Relaxed structures from a DFT study of the Σ9 (221)[1-10] symmetric tilt grain boundary in bcc Mo

They can include metastable forms and reference structures, such as a clean host or a free molecule. Learned potentials proposed many of the starting structures, and made any amorphous part.

One form of the boundary (Mo48), relaxed in r2SCAN:
{"group": "Cmc2_1", "cell": {"a": 4.456, "b": 13.368, "c": 25.712}, "sites": [["Mo", "4a", 0, 0.0092, 0.594], ["Mo", "4a", 0, 0.0482, 0.9925], ["Mo", "4a", 0, 0.0606, 0.3429], ["Mo", "4a", 0, 0.0648, 0.6956], ["Mo", "4a", 0, 0.1069, 0.2524], ["Mo", "4a", 0, 0.1077, 0.8919], ["Mo", "4a", 0, 0.1228, 0.4328], ["Mo", "4a", 0, 0.1245, 0.7919], ["Mo", "4a", 0, 0.1579, 0.1545], ["Mo", "4a", 0, 0.1758, 0.5322], ["Mo", "4a", 0, 0.2132, 0.0529], ["Mo", "4a", 0, 0.2318, 0.6344], ["Mo", "4a", 0, 0.2691, 0.949], ["Mo", "4a", 0, 0.2864, 0.7364], ["Mo", "4a", 0, 0.287, 0.3602], ["Mo", "4a", 0, 0.3246, 0.2177], ["Mo", "4a", 0, 0.3261, 0.8439], ["Mo", "4a", 0, 0.3419, 0.4706], ["Mo", "4a", 0, 0.38, 0.1142], ["Mo", "4a", 0, 0.3976, 0.5731], ["Mo", "4a", 0, 0.4358, 0.0122], ["Mo", "4a", 0, 0.4544, 0.6758], ["Mo", "4a", 0, 0.4861, 0.2801], ["Mo", "4a", 0, 0.4947, 0.9112]]}

One form of the boundary (Mo48), relaxed in r2SCAN:
{"group": "Cmc2_1", "cell": {"a": 4.456, "b": 13.368, "c": 25.711}, "sites": [["Mo", "4a", 0, 0.0093, 0.9698], ["Mo", "4a", 0, 0.0482, 0.5713], ["Mo", "4a", 0, 0.0607, 0.2209], ["Mo", "4a", 0, 0.0648, 0.8682], ["Mo", "4a", 0, 0.1068, 0.3115], ["Mo", "4a", 0, 0.1076, 0.6719], ["Mo", "4a", 0, 0.1229, 0.131], ["Mo", "4a", 0, 0.1244, 0.7719], ["Mo", "4a", 0, 0.1579, 0.4093], ["Mo", "4a", 0, 0.1758, 0.0316], ["Mo", "4a", 0, 0.2131, 0.5109], ["Mo", "4a", 0, 0.2319, 0.9294], ["Mo", "4a", 0, 0.269, 0.6148], ["Mo", "4a", 0, 0.2864, 0.8274], ["Mo", "4a", 0, 0.2871, 0.2035], ["Mo", "4a", 0, 0.3246, 0.3461], ["Mo", "4a", 0, 0.3261, 0.7199], ["Mo", "4a", 0, 0.342, 0.0932], ["Mo", "4a", 0, 0.3799, 0.4495], ["Mo", "4a", 0, 0.3977, 0.9907], ["Mo", "4a", 0, 0.4357, 0.5516], ["Mo", "4a", 0, 0.4544, 0.888], ["Mo", "4a", 0, 0.4861, 0.2837], ["Mo", "4a", 0, 0.4946, 0.6526]]}

One form of the boundary (Mo48), relaxed in r2SCAN:
{"group": "Cmc2_1", "cell": {"a": 4.456, "b": 13.368, "c": 25.712}, "sites": [["Mo", "4a", 0, 0.0052, 0.1124], ["Mo", "4a", 0, 0.0139, 0.7435], ["Mo", "4a", 0, 0.0457, 0.3478], ["Mo", "4a", 0, 0.0641, 0.0114], ["Mo", "4a", 0, 0.1025, 0.4505], ["Mo", "4a", 0, 0.12, 0.9094], ["Mo", "4a", 0, 0.1581, 0.553], ["Mo", "4a", 0, 0.1738, 0.1797], ["Mo", "4a", 0, 0.1753, 0.8059], ["Mo", "4a", 0, 0.2131, 0.6634], ["Mo", "4a", 0, 0.2137, 0.2872], ["Mo", "4a", 0, 0.2308, 0.0746], ["Mo", "4a", 0, 0.2683, 0.3892], ["Mo", "4a", 0, 0.2868, 0.9708], ["Mo", "4a", 0, 0.3243, 0.4914], ["Mo", "4a", 0, 0.342, 0.8691], ["Mo", "4a", 0, 0.3756, 0.2317], ["Mo", "4a", 0, 0.3773, 0.5908], ["Mo", "4a", 0, 0.3922, 0.1317], ["Mo", "4a", 0, 0.3931, 0.7712], ["Mo", "4a", 0, 0.4353, 0.328], ["Mo", "4a", 0, 0.4395, 0.6807], ["Mo", "4a", 0, 0.4517, 0.0311], ["Mo", "4a", 0, 0.4908, 0.4297]]}

One form of the boundary (Mo98), relaxed in r2SCAN:
98
Lattice="4.4559 0 0 0 13.3676 0 0 0 26.2607" pbc="T T T"
Mo 2.228 10.964 0.116
Mo 0 4.316 0.229
Mo 0 9.479 0.643
Mo 2.228 2.822 0.778
Mo 2.228 7.999 1.195
Mo 0 1.33 1.27
Mo 0 6.514 1.756
Mo 2.228 13.207 1.761
Mo 2.228 5.034 2.322
Mo 0 11.726 2.254
Mo 2.228 10.211 2.739
Mo 0 3.563 2.864
Mo 0 8.726 3.25
Mo 2.228 2.069 3.392
Mo 0 0.6 3.882
Mo 2.228 7.226 3.858
Mo 0 5.759 4.425
Mo 2.228 12.479 4.396
Mo 0 11.018 4.759
Mo 2.228 4.291 5.026
Mo 2.228 9.437 5.31
Mo 0 2.831 5.517
Mo 0 7.954 5.818
Mo 2.228 1.374 5.929
Mo 0 13.206 6.619
Mo 2.228 6.446 6.651
Mo 0 5.002 6.99
Mo 2.228 11.683 6.977
Mo 0 10.173 7.061
Mo 2.228 0.811 8.306
Mo 0 7.581 8.318
Mo 0 2.328 8.362
Mo 2.228 9.033 8.503
Mo 2.228 3.88 8.807
Mo 0 10.644 9.386
Mo 0 5.302 9.584
Mo 2.228 12.047 9.758
Mo 2.228 6.824 10.136
Mo 0 0.159 10.16
Mo 2.228 1.696 10.668
Mo 0 8.321 10.747
Mo 0 3.145 11.086
Mo 2.228 9.79 11.267
Mo 2.228 4.622 11.647
Mo 0 11.299 11.842
Mo 0 6.072 12.234
Mo 2.228 12.79 12.311
Mo 0 0.922 12.776
Mo 2.228 7.572 12.79
Mo 2.228 2.404 13.246
Mo 0 9.052 13.359
Mo 0 3.889 13.773
Mo 2.228 10.545 13.908
Mo 2.228 5.369 14.326
Mo 0 12.038 14.401
Mo 2.228 0.161 14.891
Mo 0 6.853 14.886
Mo 0 1.641 15.385
Mo 2.228 8.334 15.452
Mo 2.228 3.157 15.869
Mo 0 9.805 15.994
Mo 0 4.642 16.381
Mo 2.228 11.298 16.522
Mo 2.228 6.142 16.989
Mo 0 12.767 17.012
Mo 2.228 0.889 17.526
Mo 0 7.608 17.556
Mo 0 2.349 17.89
Mo 2.228 9.077 18.156
Mo 2.228 3.931 18.441
Mo 0 10.537 18.647
Mo 0 5.414 18.948
Mo 2.228 11.994 19.059
Mo 0 0.161 19.749
Mo 2.228 6.922 19.781
Mo 2.228 1.685 20.107
Mo 0 8.366 20.121
Mo 0 3.194 20.191
Mo 0 5.787 21.448
Mo 2.228 12.557 21.436
Mo 0 11.04 21.492
Mo 2.228 4.334 21.633
Mo 2.228 9.487 21.938
Mo 0 2.724 22.517
Mo 0 8.066 22.715
Mo 2.228 1.321 22.889
Mo 2.228 6.544 23.266
Mo 0 13.209 23.29
Mo 2.228 11.672 23.799
Mo 0 5.046 23.877
Mo 0 10.223 24.216
Mo 2.228 3.578 24.397
Mo 2.228 8.745 24.777
Mo 0 2.069 24.972
Mo 2.228 0.578 25.441
Mo 0 7.295 25.365
Mo 2.228 5.795 25.92
Mo 0 12.446 25.907

One form of the boundary (Mo142), relaxed in r2SCAN:
142
Lattice="6.6838 6.6838 0 -6.6838 6.6838 0 0 0 25.3942" pbc="T T T"
Mo -3.343 4.678 0.229
Mo 1.104 4.674 0.207
Mo -1.103 11.375 0.229
Mo -1.129 3.187 0.745
Mo -3.337 9.877 0.759
Mo 1.126 9.877 0.776
Mo 1.109 1.699 1.277
Mo -1.119 8.397 1.286
Mo 3.349 8.391 1.271
Mo -3.359 6.888 1.804
Mo 1.114 6.907 1.788
Mo 5.585 6.891 1.801
Mo -1.125 5.427 2.287
Mo 3.355 5.427 2.286
Mo 1.111 12.094 2.364
Mo 1.11 3.914 2.831
Mo -3.385 3.931 2.913
Mo -1.069 10.615 2.911
Mo -1.13 2.448 3.347
Mo -3.332 9.135 3.355
Mo 1.116 9.148 3.375
Mo -5.572 7.632 3.929
Mo -1.131 7.649 3.923
Mo 3.358 7.649 3.919
Mo 1.115 6.157 4.344
Mo -3.384 6.151 4.442
Mo 5.607 6.151 4.441
Mo -1.133 4.763 4.775
Mo 3.358 4.762 4.775
Mo 1.113 11.376 5.205
Mo 1.111 3.182 5.471
Mo -1.042 9.792 5.633
Mo 3.269 9.79 5.636
Mo -1.11 1.675 5.815
Mo 1.114 8.266 5.778
Mo -3.351 8.363 5.817
Mo -5.571 6.963 6.841
Mo -1.099 4.161 7.08
Mo 3.326 4.157 7.083
Mo -3.287 5.658 7.114
Mo 1.115 5.703 7.119
Mo 5.513 5.655 7.113
Mo -1.118 7.216 7.489
Mo 3.349 7.216 7.486
Mo 1.115 8.769 8.203
Mo -1.104 1.935 8.337
Mo -3.353 8.618 8.341
Mo -3.381 3.458 8.742
Mo -1.073 10.142 8.747
Mo 1.111 3.449 8.81
Mo 1.113 11.671 9.088
Mo -1.095 5.014 9.372
Mo 3.325 5.013 9.373
Mo -3.367 6.438 9.727
Mo 5.596 6.44 9.725
Mo 1.116 6.497 9.73
Mo 1.115 1.244 10.282
Mo -1.106 7.95 10.281
Mo 3.335 7.948 10.287
Mo 1.12 9.433 10.806
Mo -1.131 2.724 10.866
Mo -3.331 9.411 10.863
Mo -3.357 4.233 11.338
Mo -1.096 10.919 11.344
Mo 1.11 4.219 11.386
Mo -5.571 5.706 11.845
Mo -1.11 5.722 11.881
Mo 3.343 5.73 11.883
Mo -3.343 7.195 12.393
Mo 1.115 7.207 12.393
Mo 5.573 7.204 12.4
Mo 1.103 1.993 12.927
Mo -1.104 8.694 12.904
Mo 3.343 8.689 12.926
Mo 1.129 10.181 13.442
Mo -1.126 3.491 13.473
Mo 3.337 3.491 13.456
Mo -3.349 4.977 13.968
Mo 1.119 4.97 13.983
Mo -1.109 11.668 13.974
Mo -5.585 6.476 14.498
Mo -1.114 6.461 14.485
Mo 3.359 6.48 14.501
Mo -3.355 7.941 14.983
Mo 1.125 7.941 14.984
Mo -1.111 1.274 15.061
Mo -1.11 9.454 15.529
Mo 1.069 2.753 15.608
Mo 3.385 9.437 15.61
Mo 1.13 10.92 16.044
Mo -1.116 4.219 16.072
Mo 3.332 4.233 16.052
Mo -3.358 5.719 16.616
Mo 1.131 5.719 16.621
Mo 5.572 5.736 16.626
Mo -1.115 7.211 17.041
Mo -5.607 7.217 17.138
Mo 3.384 7.216 17.139
Mo -3.358 8.606 17.472
Mo 1.133 8.604 17.472
Mo -1.113 1.992 17.902
Mo -1.111 10.185 18.168
Mo -3.269 3.577 18.333
Mo 1.042 3.576 18.33
Mo 3.351 5.005 18.514
Mo -1.114 5.102 18.475
Mo 1.11 11.692 18.512
Mo 5.571 6.405 19.538
Mo -5.513 7.713 19.81
Mo -1.115 7.665 19.816
Mo 3.287 7.71 19.811
Mo -3.326 9.21 19.78
Mo 1.099 9.207 19.777
Mo -3.349 6.152 20.183
Mo 1.118 6.152 20.186
Mo -1.115 4.599 20.9
Mo 3.353 4.749 21.038
Mo 1.104 11.433 21.034
Mo 1.073 3.226 21.444
Mo 3.381 9.909 21.439
Mo -1.111 9.919 21.507
Mo -1.113 1.696 21.785
Mo -3.325 8.355 22.071
Mo 1.095 8.354 22.069
Mo -5.596 6.927 22.422
Mo -1.116 6.871 22.427
Mo 3.367 6.93 22.424
Mo -3.335 5.419 22.984
Mo 1.106 5.418 22.978
Mo -1.115 12.123 22.98
Mo -1.12 3.935 23.503
Mo 3.331 3.957 23.56
Mo 1.131 10.644 23.563
Mo 1.096 2.449 24.041
Mo 3.357 9.134 24.035
Mo -1.11 9.149 24.083
Mo 5.571 7.661 24.542
Mo -3.343 7.637 24.58
Mo 1.11 7.646 24.578
Mo -5.573 6.163 25.097
Mo -1.115 6.16 25.09
Mo 3.343 6.173 25.09

One form of the boundary (Mo146), relaxed in r2SCAN:
146
Lattice="11.1397 6.6838 0 -2.2279 6.6838 0 0 0 26.1095" pbc="T T T"
Mo 1.087 3.201 0.523
Mo 3.33 9.886 0.491
Mo 7.806 9.9 0.5
Mo 1.083 8.395 1.048
Mo 5.575 8.42 0.989
Mo 10.02 8.411 1.051
Mo 3.312 6.914 1.535
Mo 7.817 6.919 1.524
Mo -1.132 6.917 1.574
Mo 5.564 5.423 2.025
Mo 1.074 5.423 2.089
Mo 7.81 12.117 2.078
Mo 3.306 3.933 2.612
Mo 5.577 10.638 2.583
Mo -1.118 3.944 2.652
Mo 3.318 9.127 3.121
Mo 1.096 2.459 3.18
Mo 7.809 9.16 3.151
Mo 5.566 7.702 3.479
Mo 1.1 7.668 3.72
Mo 10.017 7.675 3.729
Mo 3.27 6.146 4.135
Mo 7.845 6.159 4.124
Mo -1.129 6.186 4.234
Mo 5.551 4.652 4.541
Mo 1.109 4.76 4.653
Mo 7.788 11.449 4.653
Mo 5.557 9.888 5.304
Mo 3.346 3.145 5.353
Mo 10.016 9.801 5.383
Mo 1.114 1.675 5.696
Mo 3.337 8.371 5.682
Mo 7.778 8.36 5.694
Mo 5.556 6.863 5.773
Mo 1.101 4.153 7.018
Mo 5.607 4.224 7.022
Mo -1.114 5.656 7.046
Mo 7.779 10.83 7.025
Mo 3.287 5.632 7.078
Mo 7.86 5.66 7.109
Mo 1.115 7.181 7.536
Mo 10.038 7.185 7.533
Mo 5.579 7.283 8.067
Mo 1.116 1.907 8.316
Mo 3.292 8.654 8.346
Mo 7.87 8.639 8.375
Mo -1.099 3.432 8.835
Mo 3.341 3.446 8.811
Mo 5.577 10.158 8.842
Mo 1.106 4.983 9.367
Mo 5.573 4.971 9.427
Mo 7.826 11.679 9.38
Mo -1.11 6.439 9.8
Mo 3.304 6.435 9.841
Mo 7.855 6.439 9.863
Mo 1.103 7.916 10.368
Mo 10.052 7.92 10.39
Mo 5.584 7.955 10.491
Mo 1.12 2.707 10.927
Mo 3.338 9.394 10.945
Mo 7.824 9.407 10.959
Mo -1.1 4.211 11.449
Mo 3.33 4.207 11.439
Mo 5.594 10.915 11.473
Mo 1.098 5.695 11.954
Mo 5.586 5.702 11.983
Mo 7.826 12.386 11.98
Mo -1.113 7.183 12.501
Mo 3.336 7.188 12.499
Mo 7.831 7.194 12.528
Mo 1.106 8.664 13.011
Mo 5.593 8.689 13.047
Mo 10.04 8.672 13.033
Mo 5.582 3.482 13.545
Mo 1.106 3.467 13.555
Mo 7.824 10.167 13.578
Mo 3.336 4.948 14.044
Mo -1.108 4.957 14.105
Mo 7.828 4.972 14.103
Mo 1.095 6.449 14.579
Mo 5.6 6.454 14.59
Mo 10.044 6.451 14.628
Mo 1.102 1.25 15.133
Mo 3.348 7.944 15.08
Mo 7.838 7.944 15.144
Mo 3.335 2.729 15.638
Mo 5.605 9.435 15.666
Mo 10.03 9.423 15.707
Mo 1.103 4.207 16.206
Mo 5.593 4.241 16.175
Mo 7.816 10.909 16.235
Mo 3.345 5.665 16.534
Mo -1.105 5.692 16.784
Mo 7.812 5.699 16.775
Mo 1.067 7.208 17.178
Mo 5.642 7.221 17.19
Mo 10.041 7.181 17.288
Mo 3.361 8.716 17.596
Mo 1.124 1.919 17.708
Mo 7.803 8.608 17.708
Mo 3.355 3.48 18.359
Mo -1.104 3.567 18.438
Mo 5.565 10.223 18.408
Mo 1.134 5.008 18.749
Mo 5.575 4.997 18.737
Mo 3.355 6.505 18.828
Mo 7.798 11.693 18.751
Mo 1.133 2.538 20.08
Mo 5.624 7.735 20.133
Mo 10.026 7.712 20.101
Mo 3.305 9.143 20.076
Mo 7.81 9.215 20.072
Mo 1.052 7.708 20.164
Mo -1.126 6.182 20.588
Mo 7.797 6.187 20.591
Mo 3.333 6.085 21.122
Mo 1.042 4.728 21.43
Mo 5.62 4.714 21.4
Mo 7.795 11.46 21.371
Mo 3.335 3.209 21.897
Mo 5.57 9.922 21.866
Mo 10.011 9.936 21.89
Mo 1.085 1.689 22.435
Mo 7.806 8.384 22.422
Mo 3.339 8.396 22.482
Mo 1.056 6.929 22.917
Mo 5.608 6.933 22.896
Mo 10.022 6.929 22.855
Mo -1.14 5.448 23.445
Mo 7.808 5.452 23.423
Mo 3.328 5.412 23.545
Mo 1.088 3.961 24.014
Mo 5.574 3.974 24
Mo 7.792 10.66 23.981
Mo 3.318 2.452 24.527
Mo 5.582 9.16 24.494
Mo 10.012 9.157 24.504
Mo 1.085 0.981 25.035
Mo 3.326 7.666 25.038
Mo 7.814 7.673 25.008
Mo 1.081 6.173 25.583
Mo 5.576 6.179 25.554
Mo 10.025 6.184 25.556
Mo -1.129 4.695 26.088
Mo 3.318 4.679 26.102
Mo 7.806 4.704 26.066

The boundary's supercell (Mo144), relaxed in r2SCAN:
144
Lattice="6.6838 6.6838 0 -6.6838 6.6838 0 0 0 25.7116" pbc="T T T"
Mo -4.458 5.816 0.313
Mo -0.002 5.816 0.313
Mo 4.454 5.816 0.313
Mo -2.23 4.329 0.826
Mo 2.226 4.329 0.826
Mo -0.002 11.013 0.826
Mo -0.002 2.841 1.357
Mo -2.231 9.525 1.357
Mo 2.226 9.525 1.357
Mo -4.458 8.044 1.876
Mo -0.002 8.044 1.876
Mo 4.454 8.044 1.875
Mo -2.23 6.551 2.415
Mo 2.225 6.551 2.416
Mo -0.003 13.235 2.415
Mo -4.458 5.071 2.938
Mo -0.002 5.071 2.938
Mo 4.453 5.071 2.938
Mo -2.231 3.575 3.452
Mo 2.226 3.575 3.453
Mo -0.002 10.259 3.452
Mo -0.003 2.1 3.965
Mo -2.231 8.785 3.965
Mo 2.226 8.785 3.965
Mo -4.459 7.285 4.522
Mo -0.003 7.285 4.523
Mo 4.453 7.285 4.522
Mo -2.23 5.812 5.029
Mo 2.226 5.812 5.029
Mo -0.002 12.496 5.029
Mo -0.002 4.331 5.595
Mo -2.23 11.015 5.595
Mo 2.226 11.015 5.595
Mo -2.231 2.847 6.076
Mo 2.225 2.847 6.076
Mo -0.003 9.53 6.076
Mo -0.002 1.423 6.483
Mo -2.231 8.107 6.483
Mo 2.226 8.107 6.483
Mo -4.457 6.481 7.217
Mo -0.001 6.48 7.217
Mo 4.455 6.482 7.216
Mo -2.229 5.008 7.503
Mo 2.227 5.009 7.502
Mo -0.001 11.692 7.502
Mo 0.001 0.817 8.811
Mo -2.227 2.336 8.843
Mo 2.228 2.336 8.843
Mo -2.227 7.501 8.812
Mo 2.229 7.501 8.812
Mo 0.001 9.019 8.843
Mo 0.001 3.843 9.261
Mo -2.227 10.525 9.261
Mo 2.229 10.525 9.261
Mo -2.227 5.258 10.071
Mo 2.229 5.257 10.071
Mo 0.002 11.942 10.071
Mo -4.454 6.763 10.569
Mo 0.002 6.762 10.569
Mo 4.457 6.762 10.568
Mo 0.001 1.653 11.124
Mo -2.227 8.336 11.124
Mo 2.23 8.336 11.123
Mo -2.226 3.097 11.542
Mo 2.23 3.097 11.542
Mo 0.002 9.781 11.542
Mo -4.454 4.582 12.099
Mo 0.002 4.582 12.099
Mo 4.458 4.582 12.099
Mo -2.226 6.048 12.66
Mo 2.23 6.049 12.66
Mo 0.002 12.732 12.66
Mo -4.454 7.552 13.169
Mo 0.002 7.552 13.168
Mo 4.458 7.552 13.168
Mo 0.002 2.354 13.682
Mo -2.226 9.038 13.682
Mo 2.23 9.038 13.682
Mo -2.226 3.843 14.213
Mo 2.231 3.843 14.213
Mo 0.002 10.527 14.213
Mo -4.454 5.323 14.731
Mo 0.002 5.323 14.732
Mo 4.458 5.323 14.731
Mo 0.003 0.132 15.271
Mo -2.225 6.816 15.271
Mo 2.23 6.816 15.271
Mo -4.453 8.296 15.794
Mo 0.002 8.296 15.793
Mo 4.458 8.297 15.794
Mo 0.002 3.109 16.308
Mo -2.226 9.792 16.308
Mo 2.231 9.792 16.308
Mo -2.226 4.583 16.821
Mo 2.231 4.583 16.82
Mo 0.003 11.267 16.821
Mo -4.453 6.083 17.378
Mo 0.003 6.083 17.379
Mo 4.459 6.083 17.378
Mo 0.002 0.872 17.885
Mo -2.226 7.556 17.885
Mo 2.23 7.556 17.885
Mo -2.226 2.353 18.451
Mo 2.23 2.353 18.451
Mo 0.002 9.037 18.451
Mo 0.003 3.837 18.931
Mo -2.225 10.521 18.932
Mo 2.231 10.521 18.931
Mo -2.226 5.26 19.339
Mo 2.231 5.261 19.339
Mo 0.002 11.944 19.338
Mo -4.455 6.886 20.072
Mo 0.001 6.887 20.072
Mo 4.457 6.887 20.073
Mo 0.001 1.675 20.358
Mo -2.227 8.358 20.358
Mo 2.229 8.359 20.359
Mo -0.001 4.349 21.699
Mo -2.229 5.867 21.667
Mo 2.227 5.867 21.668
Mo -2.228 11.031 21.699
Mo 2.227 11.032 21.699
Mo -0.001 12.551 21.667
Mo -2.229 2.842 22.117
Mo 2.227 2.842 22.117
Mo -0.001 9.525 22.117
Mo -0.002 1.426 22.926
Mo -2.229 8.11 22.926
Mo 2.227 8.11 22.927
Mo -4.457 6.605 23.424
Mo -0.002 6.606 23.424
Mo 4.454 6.604 23.425
Mo -2.23 5.031 23.979
Mo 2.227 5.031 23.98
Mo -0.001 11.715 23.98
Mo -0.002 3.586 24.398
Mo -2.23 10.27 24.398
Mo 2.226 10.27 24.398
Mo -4.458 8.786 24.954
Mo -0.002 8.786 24.955
Mo 4.454 8.785 24.954
Mo -0.002 0.635 25.515
Mo -2.23 7.319 25.516
Mo 2.226 7.319 25.516

The cleaved cell (Mo48), relaxed in r2SCAN:
48
Lattice="4.4559 0 0 2.2279 6.6838 0 0 0 38.7116" pbc="T T F"
Mo 4.456 0.932 7.124
Mo 2.228 2.362 7.57
Mo 4.456 3.88 8.057
Mo 2.228 5.341 8.481
Mo 2.228 0.127 8.917
Mo 4.456 1.603 9.491
Mo 2.228 3.078 10.032
Mo 4.456 4.571 10.536
Mo 2.228 6.06 11.079
Mo 2.228 0.866 11.602
Mo 4.456 2.352 12.165
Mo 2.228 3.842 12.677
Mo 4.456 5.332 13.185
Mo 4.456 0.131 13.726
Mo 2.228 1.606 14.255
Mo 4.456 3.101 14.752
Mo 2.228 4.571 15.268
Mo 4.456 6.064 15.825
Mo 4.456 0.86 16.337
Mo 2.228 2.34 16.887
Mo 4.456 3.826 17.373
Mo 2.228 5.254 17.79
Mo 2.228 0.195 18.536
Mo 4.456 1.675 18.818
Mo 2.228 5.86 20.113
Mo 4.456 4.345 20.153
Mo 2.228 2.831 20.575
Mo 4.456 1.418 21.389
Mo 4.456 6.6 21.894
Mo 2.228 5.023 22.432
Mo 4.456 3.574 22.855
Mo 2.228 2.095 23.42
Mo 4.456 0.631 23.976
Mo 4.456 5.812 24.466
Mo 2.228 4.327 24.984
Mo 4.456 2.849 25.525
Mo 2.228 1.358 26.037
Mo 2.228 6.552 26.551
Mo 4.456 5.064 27.11
Mo 2.228 3.574 27.641
Mo 4.456 2.089 28.175
Mo 2.228 0.59 28.688
Mo 2.228 5.8 29.222
Mo 4.456 4.325 29.801
Mo 2.228 2.859 30.233
Mo 4.456 1.4 30.659
Mo 4.456 6.565 31.142
Mo 2.228 5.128 31.588
